Relaxed crystal structures

SrCa2V2O8 (R-3), relaxed in r2SCAN+U:
{"group": "R-3", "cell": {"a": 5.52, "c": 19.3}, "sites": [["Sr", "3a", 0, 0, 0], ["Ca", "6c", 0, 0, 0.1987], ["V", "6c", 0, 0, 0.4084], ["O", "6c", 0, 0, 0.3213], ["O", "18f", 0.0032, 0.4268, 0.2296]]}

Ce3VO6 (R-3), relaxed in r2SCAN+U:
{"group": "R-3", "cell": {"a": 9.926, "c": 10.642}, "sites": [["Ce", "18f", 0.0443, 0.2655, 0.1929], ["V", "3a", 0, 0, 0], ["V", "3b", 0, 0, 0.5], ["O", "18f", 0.0294, 0.1902, 0.8902], ["O", "18f", 0.0351, 0.2107, 0.4012]]}

Ce3VO6 (P21/c), relaxed in r2SCAN+U:
{"group": "P2_1/n", "cell": {"a": 5.683, "b": 5.99, "c": 8.288, "beta": 90.84}, "sites": [["Ce", "4e", 0.9796, 0.0611, 0.2469], ["Ce", "2c", 0, 0.5, 0], ["V", "2b", 0.5, 0, 0], ["O", "4e", 0.1352, 0.4378, 0.2624], ["O", "4e", 0.6791, 0.2962, 0.0719], ["O", "4e", 0.2023, 0.1856, 0.9357]]}
